Relaxed structures from a DFT study of acetone adsorbed on bare Ru(0001)

They can include metastable forms and reference structures, such as a clean host or a free molecule. Learned potentials proposed many of the starting structures, and made any amorphous part.

A slab (C3H6ORu64), relaxed in r2SCAN+rVV10 with the first 32 atoms held:
74
Lattice="10.788 0 0 -5.394 9.3427 0 0 0 27" pbc="T T F"
Ru 0 1.557 5
Ru 2.697 1.557 5
Ru 5.394 1.557 5
Ru 8.091 1.557 5
Ru -1.349 3.893 5
Ru 1.349 3.893 5
Ru 4.045 3.893 5
Ru 6.743 3.893 5
Ru -2.697 6.229 5
Ru 0 6.229 5
Ru 2.697 6.229 5
Ru 5.394 6.229 5
Ru -4.045 8.564 5
Ru -1.349 8.564 5
Ru 1.349 8.564 5
Ru 4.045 8.564 5
Ru 1.349 0.779 7.126
Ru 4.045 0.779 7.126
Ru 6.743 0.779 7.126
Ru 9.44 0.779 7.126
Ru 0 3.114 7.126
Ru 2.697 3.114 7.126
Ru 5.394 3.114 7.126
Ru 8.091 3.114 7.126
Ru -1.349 5.45 7.126
Ru 1.349 5.45 7.126
Ru 4.045 5.45 7.126
Ru 6.743 5.45 7.126
Ru -2.697 7.786 7.126
Ru 0 7.786 7.126
Ru 2.697 7.786 7.126
Ru 5.394 7.786 7.126
Ru 0.01 1.559 9.23
Ru 2.703 1.561 9.228
Ru 1.358 3.894 9.243
Ru 6.752 3.885 9.249
Ru 0.008 6.224 9.247
Ru 2.706 6.223 9.247
Ru -1.344 8.562 9.244
Ru 1.358 8.557 9.245
Ru 4.059 8.562 9.244
Ru 8.098 1.549 9.255
Ru 5.404 1.551 9.253
Ru -1.347 3.89 9.252
Ru 4.061 3.89 9.255
Ru -2.683 6.222 9.255
Ru 5.397 6.224 9.253
Ru -4.039 8.567 9.253
Ru 4.079 0.762 11.292
Ru 6.744 0.768 11.298
Ru 9.411 0.759 11.297
Ru 0 3.146 11.321
Ru 2.714 3.14 11.319
Ru 5.415 3.111 11.295
Ru 8.08 3.112 11.295
Ru -1.336 5.432 11.295
Ru 4.043 5.436 11.294
Ru 6.749 5.448 11.298
Ru 1.351 5.494 11.297
Ru -2.69 7.764 11.292
Ru 0.005 7.784 11.296
Ru 2.7 7.782 11.295
Ru 5.397 7.759 11.292
Ru 1.354 0.732 11.355
O 1.331 2.357 12.884
C 1.32 1.091 13.451
H 9.941 1.08 13.594
H 3.474 1.086 13.676
C 0.04 0.773 14.174
C 2.572 0.773 14.222
H -2.754 9.046 14.422
H 5.361 9.048 14.381
H -0.004 1.323 15.124
H 2.571 1.312 15.18

A slab (C3H6ORu64), relaxed in r2SCAN+rVV10 with the first 32 atoms held:
74
Lattice="10.788 0 0 -5.394 9.3427 0 0 0 27" pbc="T T F"
Ru 0 1.557 5
Ru 2.697 1.557 5
Ru 5.394 1.557 5
Ru 8.091 1.557 5
Ru -1.349 3.893 5
Ru 1.349 3.893 5
Ru 4.045 3.893 5
Ru 6.743 3.893 5
Ru -2.697 6.229 5
Ru 0 6.229 5
Ru 2.697 6.229 5
Ru 5.394 6.229 5
Ru -4.045 8.564 5
Ru -1.349 8.564 5
Ru 1.349 8.564 5
Ru 4.045 8.564 5
Ru 1.349 0.779 7.126
Ru 4.045 0.779 7.126
Ru 6.743 0.779 7.126
Ru 9.44 0.779 7.126
Ru 0 3.114 7.126
Ru 2.697 3.114 7.126
Ru 5.394 3.114 7.126
Ru 8.091 3.114 7.126
Ru -1.349 5.45 7.126
Ru 1.349 5.45 7.126
Ru 4.045 5.45 7.126
Ru 6.743 5.45 7.126
Ru -2.697 7.786 7.126
Ru 0 7.786 7.126
Ru 2.697 7.786 7.126
Ru 5.394 7.786 7.126
Ru 2.702 1.553 9.25
Ru -1.338 3.888 9.246
Ru 1.358 3.888 9.241
Ru 4.054 3.887 9.249
Ru 6.753 3.886 9.242
Ru 0.01 6.226 9.246
Ru 2.705 6.226 9.246
Ru 5.403 6.226 9.249
Ru -4.039 8.56 9.245
Ru -1.34 8.56 9.241
Ru 1.358 8.558 9.245
Ru 4.056 8.558 9.243
Ru 0.012 1.553 9.253
Ru 5.402 1.551 9.252
Ru 8.099 1.552 9.251
Ru -2.687 6.227 9.25
Ru 4.078 0.783 11.288
Ru 6.746 0.77 11.299
Ru 9.419 0.777 11.295
Ru -0.003 3.143 11.287
Ru 2.716 3.135 11.291
Ru 5.4 3.11 11.296
Ru 8.097 3.115 11.294
Ru -1.342 5.447 11.298
Ru 1.352 5.444 11.298
Ru 4.049 5.453 11.297
Ru 6.748 5.452 11.296
Ru 5.391 7.75 11.289
Ru -2.688 7.758 11.288
Ru 0.004 7.787 11.298
Ru 2.703 7.784 11.299
Ru 1.355 0.782 11.351
O 1.629 0.748 13.46
H 4.486 9.29 13.824
H -0.855 1.704 13.854
C 10.239 0.807 14.416
C 0.931 0.758 14.48
H 9.764 0.803 15.395
H 2.687 0.687 15.69
C 1.607 0.716 15.808
H 1.311 1.589 16.396
H -4.13 9.18 16.362

The free adsorbate (C3H6O), relaxed in r2SCAN+rVV10:
10
C3H6O
C 1.281 0.106 0.115
C 0.002 -0.408 -0.499
C -1.282 0.09 0.12
O 0.005 -1.179 -1.431
H 1.304 1.198 0.078
H 1.326 -0.17 1.172
H 2.141 -0.301 -0.41
H -1.321 -0.19 1.175
H -2.138 -0.327 -0.404
H -1.318 1.181 0.086

A slab (C3H6ORu64), relaxed in rev-vdW-DF2 with the first 32 atoms held:
74
Lattice="10.8452 0 0 -5.4226 9.3922 0 0 0 27.1431" pbc="T T F"
Ru 0 1.565 5.026
Ru 2.711 1.565 5.026
Ru 5.423 1.565 5.026
Ru 8.134 1.565 5.026
Ru -1.356 3.914 5.026
Ru 1.356 3.914 5.026
Ru 4.066 3.914 5.026
Ru 6.779 3.914 5.026
Ru -2.711 6.262 5.026
Ru 0 6.262 5.026
Ru 2.711 6.262 5.026
Ru 5.423 6.262 5.026
Ru -4.066 8.609 5.026
Ru -1.356 8.609 5.026
Ru 1.356 8.609 5.026
Ru 4.066 8.609 5.026
Ru 1.356 0.783 7.164
Ru 4.066 0.783 7.164
Ru 6.779 0.783 7.164
Ru 9.49 0.783 7.164
Ru 0 3.131 7.164
Ru 2.711 3.131 7.164
Ru 5.423 3.131 7.164
Ru 8.134 3.131 7.164
Ru -1.356 5.479 7.164
Ru 1.356 5.479 7.164
Ru 4.066 5.479 7.164
Ru 6.779 5.479 7.164
Ru -2.711 7.827 7.164
Ru 0 7.827 7.164
Ru 2.711 7.827 7.164
Ru 5.423 7.827 7.164
Ru 0.021 1.565 9.297
Ru 2.704 1.565 9.298
Ru 5.434 1.564 9.297
Ru 8.135 1.565 9.297
Ru -1.347 3.914 9.301
Ru 1.362 3.912 9.289
Ru 4.073 3.913 9.301
Ru 6.785 3.907 9.293
Ru -2.699 6.26 9.3
Ru 0.01 6.26 9.292
Ru 2.715 6.26 9.292
Ru 5.422 6.261 9.299
Ru -4.06 8.596 9.255
Ru -1.354 8.599 9.304
Ru 1.364 8.611 9.294
Ru 4.079 8.598 9.303
Ru 4.112 0.808 11.348
Ru 9.457 0.805 11.347
Ru 6.782 5.435 11.348
Ru 1.357 0.822 11.438
Ru 6.781 0.774 11.357
Ru 5.421 3.133 11.354
Ru 8.143 3.134 11.354
Ru 0.003 3.151 11.354
Ru 2.718 3.151 11.355
Ru -1.354 5.494 11.355
Ru 1.357 5.479 11.359
Ru 4.072 5.492 11.355
Ru -2.667 7.797 11.389
Ru 0.008 7.827 11.355
Ru 2.713 7.827 11.356
Ru 5.383 7.796 11.39
O -4.056 8.598 12.881
C 1.364 0.449 13.542
H 3.532 0.429 13.723
H 10.043 0.41 13.739
C 0.096 0.711 14.313
C 2.635 0.721 14.303
H 2.713 1.79 14.547
H 0.011 1.78 14.554
H 2.649 0.14 15.245
H 0.095 0.133 15.257

A slab (C3H6ORu64), relaxed in vdW-DF2 with the first 32 atoms held:
74
Lattice="11.1785 0 0 -5.5893 9.6809 0 0 0 27.9774" pbc="T T F"
Ru 0 1.613 5.181
Ru 2.795 1.613 5.181
Ru 5.589 1.613 5.181
Ru 8.384 1.613 5.181
Ru -1.398 4.034 5.181
Ru 1.398 4.034 5.181
Ru 4.191 4.034 5.181
Ru 6.987 4.034 5.181
Ru -2.795 6.455 5.181
Ru 0 6.455 5.181
Ru 2.795 6.455 5.181
Ru 5.589 6.455 5.181
Ru -4.191 8.874 5.181
Ru -1.398 8.874 5.181
Ru 1.398 8.874 5.181
Ru 4.191 8.874 5.181
Ru 1.398 0.807 7.384
Ru 4.191 0.807 7.384
Ru 6.987 0.807 7.384
Ru 9.782 0.807 7.384
Ru 0 3.227 7.384
Ru 2.795 3.227 7.384
Ru 5.589 3.227 7.384
Ru 8.384 3.227 7.384
Ru -1.398 5.647 7.384
Ru 1.398 5.647 7.384
Ru 4.191 5.647 7.384
Ru 6.987 5.647 7.384
Ru -2.795 8.068 7.384
Ru 0 8.068 7.384
Ru 2.795 8.068 7.384
Ru 5.589 8.068 7.384
Ru -4.185 8.864 9.538
Ru 0.029 1.612 9.589
Ru 2.778 1.612 9.591
Ru 5.603 1.614 9.579
Ru 8.383 1.615 9.578
Ru -1.39 4.035 9.588
Ru 1.403 4.033 9.574
Ru 4.198 4.034 9.587
Ru 6.993 4.029 9.577
Ru -2.781 6.455 9.588
Ru 0.01 6.453 9.576
Ru 2.797 6.453 9.576
Ru 5.587 6.456 9.586
Ru -1.398 8.863 9.589
Ru 1.405 8.876 9.578
Ru 4.205 8.862 9.588
Ru 4.246 0.836 11.685
Ru 6.99 0.797 11.701
Ru 9.739 0.833 11.684
Ru 0.003 3.248 11.702
Ru 2.802 3.249 11.703
Ru 5.587 3.231 11.7
Ru 8.394 3.231 11.699
Ru 1.398 5.649 11.705
Ru 6.989 5.603 11.694
Ru -1.395 5.666 11.702
Ru 4.197 5.662 11.701
Ru -2.74 8.031 11.737
Ru 5.54 8.032 11.735
Ru 0.008 8.069 11.7
Ru 2.795 8.07 11.701
Ru 1.398 0.861 11.829
O -4.177 8.913 13.309
C 1.41 0.442 14.015
H 10.417 0.44 14.238
H 3.583 0.463 14.22
C 0.136 0.706 14.803
C 2.687 0.72 14.792
H 0.073 1.761 15.078
H 2.742 1.776 15.066
H 0.141 0.108 15.725
H 2.695 0.123 15.714
